Relaxed point defects in InGa3N4 (Pmc21)

Each is one defect in a periodic cell, named by the atoms that it adds and removes. Nearby atoms may have rearranged, and its site needn't be the most stable one. Unless it was free, the lattice is the bulk crystal's, which may come from another functional.

One N vacancy (Ga36In12N47, charge +3), loosely relaxed in r2SCAN:
95
Lattice="0 0 -10.6359 9.7755 0 -5.318 0 -11.3755 0" pbc="T T T"
N 8.139 -6.649 -14.002
N 6.523 -3.952 -14.002
N 8.242 -0.786 -14.031
N 6.529 -9.421 -13.802
N 9.757 -9.391 -13.82
Ga 4.901 -10.385 -13.283
Ga 8.146 -10.375 -13.269
Ga 6.514 -7.53 -13.302
Ga 9.758 -7.476 -13.3
Ga 8.121 -4.83 -13.303
In 6.54 -1.929 -13.298
In 9.695 -2.041 -13.241
N 4.887 -10.588 -11.37
N 8.152 -10.58 -11.365
N 1.628 -10.586 -11.322
N 3.259 -7.411 -11.341
N 6.516 -7.412 -11.344
N 9.774 -7.418 -11.34
N 1.632 -4.727 -11.342
N 4.893 -4.718 -11.34
N 8.146 -4.716 -11.334
N 3.261 -1.98 -11.143
N 6.512 -1.957 -11.145
Ga 1.629 -1.042 -11
In 3.28 -9.43 -10.655
Ga 1.63 -6.568 -10.662
Ga 4.892 -6.558 -10.663
Ga 8.138 -6.561 -10.651
Ga 3.259 -3.886 -10.666
In 6.515 -9.439 -10.642
In 9.747 -9.435 -10.599
Ga 6.516 -3.85 -10.647
Ga 4.888 -0.98 -10.646
Ga 8.127 -0.972 -10.631
N 1.63 -6.667 -8.68
N 8.145 -6.661 -8.677
N 4.894 -6.649 -8.683
N 0.012 -3.989 -8.696
N 3.243 -3.989 -8.698
N 6.515 -3.953 -8.683
N 9.774 -3.975 -8.682
N 4.789 -0.789 -8.716
N 8.111 -0.788 -8.713
N 3.276 -9.389 -8.497
N 6.504 -9.421 -8.49
Ga 4.89 -10.376 -7.954
Ga 8.132 -10.383 -7.963
Ga 3.278 -7.474 -7.978
Ga 6.524 -7.53 -7.986
Ga 1.629 -4.85 -7.986
Ga 4.915 -4.828 -7.988
Ga 8.141 -4.827 -7.996
In 9.739 -1.95 -8.034
In 6.495 -1.928 -7.982
In 3.339 -2.04 -7.927
Ga 1.628 -10.008 -7.839
N 1.628 -10.593 -6.065
N 4.885 -10.579 -6.051
N 8.145 -10.587 -6.051
N 3.26 -7.418 -6.02
N 6.516 -7.414 -6.027
N 1.63 -4.726 -6.02
N 4.891 -4.717 -6.02
N 8.144 -4.718 -6.019
N 0.011 -1.962 -5.81
N 3.254 -1.963 -5.814
N 6.527 -1.958 -5.829
N 9.772 -1.981 -5.819
In 3.287 -9.437 -5.284
In 6.518 -9.439 -5.319
In 9.753 -9.428 -5.343
Ga 1.63 -6.567 -5.332
Ga 4.895 -6.56 -5.334
Ga 8.139 -6.56 -5.347
Ga 0.002 -3.881 -5.321
Ga 3.259 -3.884 -5.326
Ga 6.521 -3.85 -5.33
Ga 1.632 -0.99 -5.291
Ga 4.914 -0.971 -5.317
Ga 8.146 -0.977 -5.325
N 1.631 -6.662 -3.36
N 4.891 -6.66 -3.359
N 3.263 -3.975 -3.368
N 1.628 -0.798 -3.368
N 4.921 -0.789 -3.401
N 0.001 -9.421 -3.141
N 3.258 -9.422 -3.145
Ga 1.631 -10.377 -2.65
Ga 0.002 -7.517 -2.668
Ga 3.261 -7.518 -2.668
Ga 1.633 -4.829 -2.682
Ga 4.898 -4.825 -2.681
In 3.297 -1.952 -2.72
N -0.001 -7.408 -0.706
Ga 0.004 -3.888 -0.028

One N vacancy (Ga36In12N47, charge +1), loosely relaxed in r2SCAN:
95
Lattice="0 0 -10.6359 9.7755 0 -5.318 0 -11.3755 0" pbc="T T T"
N 8.151 -6.652 -13.992
N 6.523 -3.963 -14.002
N 8.23 -0.798 -14.028
N 6.527 -9.419 -13.804
Ga 4.901 -10.401 -13.288
Ga 8.146 -10.394 -13.278
Ga 6.521 -7.527 -13.303
Ga 8.152 -4.803 -13.31
In 6.569 -1.93 -13.307
N 4.891 -10.589 -11.372
N 8.15 -10.58 -11.366
N 1.629 -10.612 -11.313
N 3.259 -7.416 -11.336
N 6.517 -7.413 -11.339
N 1.63 -4.724 -11.336
N 4.889 -4.721 -11.337
N 8.147 -4.72 -11.334
N 6.516 -1.961 -11.15
N 3.265 -1.976 -11.143
Ga 1.629 -1.049 -10.764
In 3.273 -9.444 -10.651
Ga 1.63 -6.563 -10.655
Ga 4.891 -6.557 -10.654
Ga 8.145 -6.556 -10.653
In 6.518 -9.446 -10.64
In 9.762 -9.447 -10.609
Ga 3.262 -3.873 -10.642
Ga 6.518 -3.849 -10.65
Ga 4.896 -0.986 -10.634
Ga 8.15 -0.991 -10.647
N 1.631 -6.658 -8.674
N 4.884 -6.653 -8.674
N 8.146 -6.662 -8.674
N 6.514 -3.965 -8.685
N 0.007 -3.946 -8.68
N 3.252 -3.948 -8.679
N 4.803 -0.799 -8.711
N 8.112 -0.803 -8.723
N -0.001 -9.416 -8.493
N 3.26 -9.417 -8.492
N 6.507 -9.419 -8.486
Ga 4.89 -10.396 -7.96
Ga 8.133 -10.401 -7.971
Ga 0 -7.504 -7.98
Ga 3.263 -7.505 -7.978
Ga 6.516 -7.526 -7.984
Ga 1.63 -4.817 -7.994
Ga 4.884 -4.804 -7.99
Ga 8.145 -4.818 -8
In 0.155 -1.866 -8.039
In 3.1 -1.865 -8.04
In 6.464 -1.931 -7.988
In 9.746 -1.938 -8.005
Ga 1.629 -10.224 -7.895
N 8.144 -10.59 -6.055
N 1.629 -10.59 -6.043
N 4.885 -10.581 -6.049
N 0.002 -7.421 -6.017
N 3.259 -7.421 -6.017
N 6.517 -7.414 -6.021
N 1.632 -4.726 -6.017
N 4.89 -4.72 -6.015
N 8.146 -4.722 -6.018
N 0.01 -1.953 -5.86
N 3.252 -1.955 -5.859
N 6.522 -1.963 -5.832
N 9.77 -1.977 -5.828
Ga 0.003 -3.845 -5.351
In 3.272 -9.447 -5.29
In 6.517 -9.447 -5.323
In 9.76 -9.444 -5.333
Ga 1.631 -6.558 -5.331
Ga 4.892 -6.557 -5.334
Ga 8.144 -6.559 -5.337
Ga 9.772 -3.872 -5.324
Ga 3.26 -3.845 -5.35
Ga 6.519 -3.85 -5.331
Ga 1.632 -1.002 -5.295
Ga 4.887 -0.993 -5.328
Ga 8.139 -0.986 -5.315
N 1.63 -6.662 -3.354
N 4.889 -6.662 -3.356
N -0.001 -3.965 -3.376
N 3.26 -3.965 -3.374
N 1.628 -0.805 -3.378
N 4.919 -0.803 -3.401
N 0.004 -9.427 -3.141
N 3.253 -9.428 -3.139
Ga 0.001 -7.525 -2.665
Ga 3.261 -7.526 -2.665
Ga 1.63 -4.818 -2.683
Ga 4.893 -4.818 -2.683
In 3.285 -1.938 -2.685
Ga 1.628 -10.407 -2.633
N 0.001 -7.416 -0.7

One N vacancy (Ga36In12N47, charge -1), loosely relaxed in r2SCAN:
95
Lattice="0 0 -10.6359 9.7755 0 -5.318 0 -11.3755 0" pbc="T T T"
N 8.13 -6.659 -13.996
N 6.514 -3.953 -13.979
N 9.752 -4.027 -14.002
N 8.296 -0.845 -13.989
N 6.526 -9.435 -13.803
N 9.739 -9.38 -13.822
Ga 8.166 -10.418 -13.296
Ga 6.521 -7.541 -13.307
Ga 9.77 -7.513 -13.314
Ga 8.136 -4.822 -13.304
In 6.593 -1.916 -13.273
N 1.631 -10.48 -11.482
N 4.879 -10.583 -11.369
N 8.131 -10.602 -11.375
N 3.266 -7.392 -11.365
N 6.515 -7.415 -11.341
N 1.629 -4.712 -11.329
N 4.885 -4.702 -11.326
N 8.139 -4.721 -11.318
N 6.489 -1.953 -11.115
N 9.741 -1.972 -11.097
N 3.195 -1.917 -11.093
In 3.26 -9.424 -10.655
Ga 8.145 -6.561 -10.65
Ga 1.631 -6.55 -10.665
Ga 4.889 -6.546 -10.656
In 6.517 -9.456 -10.639
Ga 0.01 -3.832 -10.625
Ga 3.247 -3.83 -10.624
Ga 6.512 -3.841 -10.626
Ga 9.772 -3.845 -10.629
Ga 4.846 -0.986 -10.6
Ga 8.136 -1 -10.608
Ga 1.622 -0.785 -10.499
N 1.63 -6.67 -8.685
N 4.906 -6.667 -8.678
N 8.141 -6.652 -8.673
N 3.287 -4.033 -8.685
N 6.518 -3.956 -8.662
N 4.74 -0.847 -8.67
N 8.104 -0.809 -8.685
N 9.761 -9.409 -8.565
N 3.288 -9.388 -8.502
N 6.509 -9.438 -8.484
Ga 1.622 -10.458 -8.217
Ga 4.869 -10.422 -7.974
Ga 8.149 -10.396 -7.98
Ga 3.266 -7.518 -7.994
Ga 6.519 -7.544 -7.989
Ga 9.774 -7.531 -8.015
Ga 1.633 -4.824 -8
Ga 4.898 -4.829 -7.986
Ga 8.147 -4.807 -7.986
In 0.257 -1.964 -7.966
In 3.013 -1.973 -7.958
In 6.443 -1.917 -7.955
N 1.627 -10.659 -6.225
N 4.902 -10.605 -6.054
N 8.155 -10.587 -6.055
N 0.002 -7.41 -6.028
N 3.26 -7.413 -6.028
N 6.523 -7.417 -6.023
N 9.772 -7.393 -6.046
N 1.633 -4.716 -6.006
N 4.898 -4.725 -5.999
N 8.151 -4.702 -6.01
N 3.3 -1.978 -5.769
N 6.545 -1.955 -5.798
In 0.026 -9.484 -5.415
In 3.23 -9.487 -5.416
In 6.517 -9.458 -5.322
In 9.774 -9.427 -5.338
Ga 1.631 -6.555 -5.341
Ga 4.894 -6.564 -5.332
Ga 8.149 -6.546 -5.338
Ga 3.269 -3.848 -5.302
Ga 6.524 -3.842 -5.309
Ga 1.633 -1.019 -5.342
Ga 4.899 -1.001 -5.282
Ga 8.188 -0.989 -5.283
N 1.629 -6.65 -3.364
N 4.895 -6.652 -3.355
N 1.628 -0.772 -3.428
N 4.929 -0.806 -3.357
N 3.256 -3.951 -3.33
N 0.001 -3.95 -3.337
N 3.274 -9.408 -3.247
Ga 1.631 -10.355 -2.734
Ga 4.886 -10.392 -2.659
Ga 3.261 -7.53 -2.698
Ga 1.629 -4.812 -2.665
Ga 4.888 -4.808 -2.664
In 0.006 -1.895 -2.636
In 3.249 -1.895 -2.632
N 0.06 -1.921 -0.463

One Ga vacancy (Ga35In12N48, charge -3), loosely relaxed in r2SCAN:
95
Lattice="0 0 -10.6359 9.7755 0 -5.318 0 -11.3755 0" pbc="T T T"
N 8.143 -6.663 -13.994
N 6.524 -3.961 -14
N 8.132 -0.794 -14.014
N 6.51 -9.418 -13.8
N 9.769 -9.431 -13.789
Ga 4.872 -10.39 -13.273
Ga 8.143 -10.387 -13.282
Ga 6.518 -7.521 -13.299
Ga 8.16 -4.83 -13.327
In 6.509 -1.931 -13.287
N 1.632 -4.46 -11.458
N 1.63 -10.585 -11.368
N 4.89 -10.585 -11.359
N 8.135 -10.583 -11.362
N 3.438 -7.493 -11.413
N 6.565 -7.402 -11.342
N 9.765 -7.423 -11.312
N 4.903 -4.711 -11.336
N 8.15 -4.711 -11.345
N 6.53 -1.96 -11.134
N 3.291 -1.939 -11.114
Ga 4.875 -6.579 -10.673
Ga 8.161 -6.555 -10.651
Ga 3.222 -3.888 -10.665
In 0.025 -9.381 -10.643
In 3.235 -9.381 -10.644
In 6.502 -9.425 -10.643
In 9.774 -9.447 -10.643
Ga 6.518 -3.853 -10.65
Ga 1.632 -0.984 -10.634
Ga 4.898 -0.97 -10.619
Ga 8.157 -0.983 -10.62
N 4.894 -6.663 -8.676
N 8.132 -6.648 -8.69
N 0.001 -3.967 -8.689
N 3.26 -3.968 -8.687
N 6.515 -3.961 -8.682
N 9.758 -3.97 -8.707
N 1.628 -0.798 -8.711
N 4.9 -0.795 -8.697
N 8.161 -0.804 -8.7
N 3.267 -9.432 -8.472
N 6.526 -9.419 -8.481
N 1.629 -6.689 -8.497
Ga 1.63 -10.391 -7.975
Ga 4.892 -10.388 -7.964
Ga 8.165 -10.389 -7.954
Ga 0.032 -7.518 -7.992
Ga 3.229 -7.519 -7.995
Ga 6.519 -7.522 -7.981
Ga 9.772 -7.532 -7.955
Ga 1.63 -4.883 -8.034
Ga 4.88 -4.83 -8.009
Ga 8.149 -4.827 -7.994
In -0.001 -1.942 -8
In 3.258 -1.943 -8
In 6.525 -1.931 -7.97
N 1.63 -10.594 -6.053
N 9.597 -7.493 -6.093
N 4.899 -10.584 -6.044
N 8.147 -10.585 -6.04
N 3.271 -7.423 -5.998
N 6.472 -7.401 -6.024
N 1.631 -4.701 -6.009
N 4.887 -4.711 -6.028
N 8.135 -4.708 -6.018
N 0.002 -1.956 -5.84
N 3.26 -1.956 -5.84
N 6.508 -1.959 -5.816
N 9.748 -1.937 -5.797
Ga 1.631 -6.56 -5.351
Ga 8.161 -6.576 -5.355
In 3.261 -9.446 -5.325
In 6.534 -9.425 -5.326
Ga 4.876 -6.555 -5.335
Ga 6.52 -3.852 -5.332
Ga 0.005 -3.848 -5.337
Ga 3.257 -3.848 -5.338
Ga 1.631 -0.993 -5.307
Ga 4.88 -0.984 -5.301
Ga 8.14 -0.97 -5.3
N 1.629 -6.668 -3.371
N 4.904 -6.648 -3.374
N 3.279 -3.97 -3.39
N 1.629 -0.82 -3.388
N 4.872 -0.804 -3.382
N 0.009 -9.438 -3.19
N 3.253 -9.439 -3.191
Ga 1.631 -10.402 -2.65
Ga 4.888 -4.827 -2.676
Ga 3.264 -7.533 -2.64
Ga 1.632 -4.842 -2.647
In 0.012 -1.964 -2.625
In 3.248 -1.964 -2.624
Ga 0.042 -3.886 -0.033

One Ga vacancy (Ga35In12N48, charge -2, atomic moments summing to 0.7 μB), loosely relaxed in r2SCAN:
95
Lattice="0 0 -10.6359 9.7755 0 -5.318 0 -11.3755 0" pbc="T T T"
N 8.14 -6.662 -13.99
N 6.523 -3.961 -14
N 8.139 -0.797 -14.022
N 6.512 -9.418 -13.8
N 9.769 -9.429 -13.791
Ga 4.877 -10.387 -13.275
Ga 8.145 -10.39 -13.285
Ga 6.516 -7.524 -13.299
Ga 8.155 -4.829 -13.321
In 6.514 -1.929 -13.292
N 1.63 -10.583 -11.369
N 4.88 -10.586 -11.359
N 8.139 -10.585 -11.366
N 3.441 -7.477 -11.409
N 1.633 -4.502 -11.447
N 6.559 -7.409 -11.34
N 9.765 -7.423 -11.315
N 4.907 -4.714 -11.336
N 8.15 -4.713 -11.341
N 3.273 -1.959 -11.127
N 6.525 -1.959 -11.138
Ga 4.898 -6.568 -10.66
Ga 3.248 -3.891 -10.653
In 0.025 -9.387 -10.638
In 3.234 -9.389 -10.639
In 6.505 -9.437 -10.64
Ga 8.16 -6.556 -10.65
Ga 6.522 -3.848 -10.648
Ga 1.632 -0.983 -10.632
Ga 4.89 -0.979 -10.623
Ga 8.153 -0.983 -10.624
N 4.895 -6.663 -8.672
N 8.135 -6.648 -8.685
N 0.003 -3.972 -8.686
N 3.257 -3.974 -8.684
N 6.514 -3.96 -8.682
N 9.761 -3.963 -8.698
N 1.628 -0.797 -8.712
N 4.892 -0.797 -8.705
N 8.152 -0.795 -8.706
N 3.266 -9.429 -8.475
N 6.523 -9.419 -8.481
N 1.628 -6.697 -8.49
Ga 1.63 -10.39 -7.972
Ga 4.89 -10.391 -7.967
Ga 8.162 -10.386 -7.955
Ga 0.018 -7.525 -7.988
Ga 3.24 -7.525 -7.99
Ga 6.521 -7.525 -7.981
Ga 1.63 -4.877 -8.026
Ga 4.883 -4.83 -8.002
Ga 8.146 -4.824 -7.995
In 0 -1.942 -7.995
In 3.256 -1.943 -7.995
In 6.521 -1.928 -7.975
N 1.63 -10.592 -6.053
N 9.601 -7.474 -6.088
N 4.896 -10.586 -6.048
N 8.156 -10.585 -6.04
N 3.271 -7.423 -5.999
N 6.477 -7.408 -6.023
N 1.631 -4.705 -6.01
N 4.887 -4.713 -6.023
N 8.131 -4.712 -6.018
N 0.001 -1.959 -5.837
N 3.26 -1.959 -5.837
N 6.513 -1.959 -5.821
N 9.765 -1.957 -5.809
Ga 1.631 -6.563 -5.356
In 0 -9.449 -5.323
In 3.26 -9.448 -5.323
In 6.531 -9.436 -5.324
Ga 4.878 -6.556 -5.334
Ga 8.141 -6.569 -5.344
Ga 0.004 -3.847 -5.335
Ga 3.258 -3.848 -5.336
Ga 6.517 -3.848 -5.33
Ga 1.63 -0.992 -5.31
Ga 4.884 -0.985 -5.306
Ga 8.147 -0.978 -5.305
N 1.63 -6.661 -3.37
N 4.9 -6.648 -3.369
N 3.276 -3.963 -3.381
N 1.629 -0.808 -3.391
N 4.881 -0.796 -3.388
N 0.007 -9.427 -3.182
N 3.255 -9.428 -3.182
Ga 0 -7.524 -2.651
Ga 3.262 -7.525 -2.655
Ga 1.632 -4.835 -2.676
Ga 4.892 -4.824 -2.677
Ga 1.631 -10.394 -2.65
In 0.003 -1.944 -2.642
In 3.256 -1.944 -2.642
Ga 0.016 -3.89 -0.019

One In vacancy (Ga36In11N48, charge -3), loosely relaxed in r2SCAN:
95
Lattice="0 0 -10.6359 9.7755 0 -5.318 0 -11.3755 0" pbc="T T T"
N 8.139 -6.647 -13.997
N 6.508 -3.959 -13.982
N 8.137 -0.801 -14.038
N 6.508 -9.414 -13.81
Ga 4.872 -10.366 -13.278
Ga 8.183 -10.368 -13.333
Ga 6.528 -7.539 -13.312
Ga 8.144 -4.826 -13.314
In 6.507 -1.906 -13.302
N 1.61 -10.649 -11.431
N 4.844 -10.553 -11.358
N 8.103 -10.615 -11.389
N 3.261 -7.416 -11.334
N 6.523 -7.414 -11.341
N 1.654 -4.71 -11.323
N 4.894 -4.733 -11.321
N 8.14 -4.706 -11.33
N 3.27 -1.976 -11.122
N 6.501 -1.965 -11.148
In 3.081 -9.471 -10.654
Ga 1.584 -6.603 -10.677
Ga 4.883 -6.583 -10.652
Ga 1.595 -0.941 -10.651
In 6.498 -9.466 -10.639
Ga 8.153 -6.557 -10.645
Ga 3.263 -3.849 -10.637
Ga 6.512 -3.842 -10.635
Ga 4.874 -0.956 -10.629
Ga 8.144 -0.991 -10.642
N 4.889 -6.656 -8.668
N 8.137 -6.655 -8.679
N 1.638 -6.647 -8.679
N 0.001 -3.973 -8.676
N 3.269 -3.958 -8.664
N 6.519 -3.949 -8.665
N 1.637 -0.8 -8.721
N 4.905 -0.778 -8.707
N 8.16 -0.804 -8.742
N 3.27 -9.414 -8.491
N 6.533 -9.407 -8.496
N 0.001 -9.407 -8.276
Ga 1.594 -10.368 -8.017
Ga 4.905 -10.367 -7.958
Ga 0.002 -7.561 -8.039
Ga 3.251 -7.538 -7.994
Ga 6.527 -7.536 -7.978
Ga 1.635 -4.826 -7.996
Ga 4.895 -4.821 -7.985
Ga 8.151 -4.833 -7.978
In 0 -1.917 -8.008
In 3.268 -1.905 -7.985
In 6.542 -1.893 -7.951
Ga 8.209 -10.381 -7.946
N 8.165 -10.652 -6.114
N 1.674 -10.614 -6.072
N 4.933 -10.551 -6.039
N 0.002 -7.353 -6.03
N 3.256 -7.413 -6.023
N 6.517 -7.417 -6.016
N 1.639 -4.704 -6.012
N 4.884 -4.733 -6.003
N 8.124 -4.712 -6.005
N 0.003 -1.971 -5.853
N 3.28 -1.963 -5.831
N 6.51 -1.978 -5.805
In 0 -9.45 -5.46
Ga 8.195 -6.604 -5.358
In 3.278 -9.465 -5.322
In 6.697 -9.472 -5.335
Ga 1.626 -6.555 -5.328
Ga 4.897 -6.583 -5.331
Ga 6.515 -3.851 -5.319
Ga 0.001 -3.844 -5.326
Ga 3.267 -3.841 -5.317
Ga 1.637 -0.991 -5.323
Ga 4.907 -0.956 -5.312
Ga 8.181 -0.942 -5.331
N 1.641 -6.653 -3.362
N 0.001 -3.966 -3.359
N 1.615 -0.803 -3.423
N 4.871 -0.778 -3.39
N 0.002 -9.401 -3.288
N 4.888 -6.655 -3.349
N 3.258 -3.947 -3.349
N 3.245 -9.405 -3.179
Ga 3.252 -7.535 -2.661
Ga 1.629 -4.831 -2.66
Ga 4.882 -4.82 -2.667
Ga 1.572 -10.38 -2.628
Ga 0.002 -7.571 -2.619
In 0.001 -1.915 -2.647
In 3.236 -1.891 -2.632
N 0.001 -7.307 -0.754
N 0.001 -2.005 -0.502
Ga 0 -3.875 -0.016

One In vacancy (Ga36In11N48, charge -2, atomic moments summing to 0.7 μB), loosely relaxed in r2SCAN:
95
Lattice="0 0 -10.6359 9.7755 0 -5.318 0 -11.3755 0" pbc="T T T"
N 8.141 -6.645 -13.998
N 6.513 -3.955 -13.99
N 8.143 -0.8 -14.037
N 6.517 -9.415 -13.806
Ga 4.877 -10.369 -13.283
Ga 8.182 -10.375 -13.312
Ga 6.531 -7.532 -13.308
Ga 8.146 -4.825 -13.311
In 6.517 -1.912 -13.298
N 1.531 -10.653 -11.435
N 8.088 -10.606 -11.373
N 4.794 -10.547 -11.356
N 3.252 -7.415 -11.34
N 6.514 -7.413 -11.339
N 1.648 -4.713 -11.329
N 4.884 -4.726 -11.326
N 8.136 -4.705 -11.329
N 3.258 -1.959 -11.135
N 6.494 -1.957 -11.143
Ga 1.579 -6.597 -10.675
Ga 4.875 -6.576 -10.653
In 6.476 -9.458 -10.637
In 3.053 -9.447 -10.644
Ga 8.15 -6.558 -10.648
Ga 3.253 -3.847 -10.641
Ga 6.506 -3.843 -10.641
Ga 1.588 -0.99 -10.634
Ga 4.868 -0.956 -10.622
Ga 8.14 -0.988 -10.633
N 4.888 -6.657 -8.669
N 1.639 -6.645 -8.68
N 8.136 -6.649 -8.679
N 0.001 -3.97 -8.675
N 3.264 -3.955 -8.671
N 6.513 -3.955 -8.674
N 1.633 -0.8 -8.719
N 4.893 -0.779 -8.702
N 8.153 -0.806 -8.724
N 9.775 -9.391 -8.61
N 3.264 -9.416 -8.489
N 6.538 -9.413 -8.484
N 0.003 -9.412 -8.276
Ga 1.599 -10.376 -7.994
Ga 4.904 -10.368 -7.962
Ga 8.215 -10.375 -7.995
Ga 0.003 -7.555 -8.037
Ga 3.25 -7.533 -7.991
Ga 6.527 -7.53 -7.983
Ga 1.633 -4.825 -7.994
Ga 4.889 -4.82 -7.99
Ga 8.147 -4.827 -7.984
In 0 -1.923 -7.991
In 3.259 -1.912 -7.978
In 6.524 -1.912 -7.968
Ga 9.774 -7.551 -7.942
N 8.246 -10.652 -6.118
N 1.689 -10.606 -6.054
N 4.987 -10.545 -6.035
N 0.002 -7.351 -6.033
N 3.264 -7.412 -6.021
N 6.525 -7.413 -6.02
N 1.642 -4.706 -6.012
N 4.894 -4.726 -6.008
N 8.13 -4.712 -6.01
N 0.001 -1.965 -5.837
N 3.285 -1.957 -5.823
N 6.525 -1.958 -5.817
In 0 -9.439 -5.466
Ga 8.2 -6.596 -5.357
In 3.302 -9.459 -5.32
In 6.726 -9.445 -5.325
Ga 1.629 -6.558 -5.33
Ga 4.904 -6.576 -5.331
Ga 0.001 -3.849 -5.329
Ga 3.271 -3.844 -5.323
Ga 6.524 -3.847 -5.323
Ga 1.639 -0.988 -5.314
Ga 4.912 -0.957 -5.31
Ga 8.196 -0.988 -5.316
N 1.638 -6.651 -3.361
N 0 -3.971 -3.364
N 3.262 -3.955 -3.356
N 1.62 -0.806 -3.405
N 4.882 -0.779 -3.388
N 4.89 -6.657 -3.349
N 3.239 -9.416 -3.165
Ga 1.558 -10.375 -2.676
Ga 3.251 -7.531 -2.666
Ga 1.63 -4.828 -2.667
Ga 4.888 -4.819 -2.672
In -0.001 -1.934 -2.655
In 3.252 -1.911 -2.651
N 0.001 -7.345 -0.743
N 0.003 -2.018 -0.509
Ga 0.001 -3.887 -0.011

One interstitial N atom (Ga36In12N49, charge +1, atomic moments summing to 1.5 μB), loosely relaxed in r2SCAN:
97
Lattice="0 0 -10.6359 9.7755 0 -5.318 0 -11.3755 0" pbc="T T T"
N 8.156 -6.664 -13.97
N 6.53 -3.961 -14.011
N 9.765 -3.943 -13.976
N 8.189 -0.767 -14.013
N 6.533 -9.408 -13.803
In 6.535 -1.894 -13.37
Ga 4.905 -10.372 -13.277
Ga 8.161 -10.37 -13.276
Ga 6.528 -7.529 -13.295
Ga 8.156 -4.821 -13.332
N 1.641 -10.589 -11.376
N 4.906 -10.573 -11.365
N 8.157 -10.571 -11.368
N 4.842 -4.746 -11.413
N 3.263 -7.418 -11.34
N 6.526 -7.4 -11.328
N 1.643 -4.724 -11.331
N 8.15 -4.71 -11.333
N 6.536 -1.94 -11.197
N 3.283 -1.963 -11.134
Ga 6.468 -3.835 -10.931
Ga 4.886 -6.563 -10.669
Ga 3.257 -3.848 -10.656
In 0.024 -9.452 -10.628
In 3.266 -9.453 -10.647
In 6.532 -9.44 -10.631
Ga 1.641 -6.561 -10.647
Ga 8.154 -6.547 -10.646
Ga 0.044 -3.834 -10.606
Ga 1.65 -0.985 -10.63
Ga 4.914 -0.981 -10.646
Ga 8.161 -0.976 -10.64
N 6.068 -4.015 -8.987
N 1.62 -6.652 -8.667
N 4.868 -6.68 -8.681
N 8.173 -6.626 -8.657
N 3.168 -3.956 -8.689
N 1.645 -0.793 -8.717
N 4.894 -0.755 -8.73
N 8.222 -0.701 -8.735
N 0.014 -9.408 -8.478
N 3.247 -9.411 -8.496
N 6.535 -9.381 -8.477
N 7.081 -3.605 -8.299
Ga 1.635 -10.398 -7.971
Ga 4.877 -10.336 -7.981
Ga 8.202 -10.308 -7.974
Ga 3.231 -7.55 -7.988
Ga 0.005 -7.531 -7.969
Ga 6.529 -7.496 -7.974
Ga 1.577 -4.823 -7.977
In 3.282 -1.917 -7.992
Ga 4.647 -4.916 -7.948
In 0.025 -1.912 -7.95
Ga 8.464 -4.903 -7.847
In 6.573 -1.54 -7.805
N 1.645 -10.583 -6.056
N 4.904 -10.578 -6.07
N 8.162 -10.576 -6.063
N 0.009 -7.401 -6.005
N 3.267 -7.41 -6.027
N 6.534 -7.403 -6.017
N 1.636 -4.719 -6.009
N 4.897 -4.717 -6.03
N 8.207 -4.747 -5.935
N 0.012 -1.962 -5.805
N 3.272 -1.954 -5.841
N 6.535 -1.927 -5.737
Ga 6.548 -3.844 -5.359
In 0.017 -9.448 -5.327
In 3.271 -9.45 -5.316
In 6.53 -9.447 -5.319
Ga 1.644 -6.555 -5.325
Ga 4.901 -6.572 -5.334
Ga 8.167 -6.591 -5.298
Ga 0.013 -3.843 -5.316
Ga 3.258 -3.829 -5.334
Ga 1.642 -0.981 -5.306
Ga 4.865 -0.962 -5.283
Ga 8.208 -0.96 -5.273
N 4.903 -6.667 -3.368
N 0.129 -3.95 -3.354
N 3.299 -3.938 -3.387
N 1.656 -0.783 -3.396
N 4.883 -0.766 -3.384
N 1.664 -6.645 -3.35
N 0.049 -9.383 -3.176
N 3.28 -9.409 -3.167
Ga 1.657 -10.387 -2.652
Ga 0.051 -7.529 -2.663
Ga 3.279 -7.533 -2.667
Ga 1.725 -4.814 -2.671
Ga 4.891 -4.827 -2.74
In 0.026 -1.909 -2.67
In 3.272 -1.915 -2.649
N 0.016 -7.416 -0.7
N 0.02 -1.965 -0.513
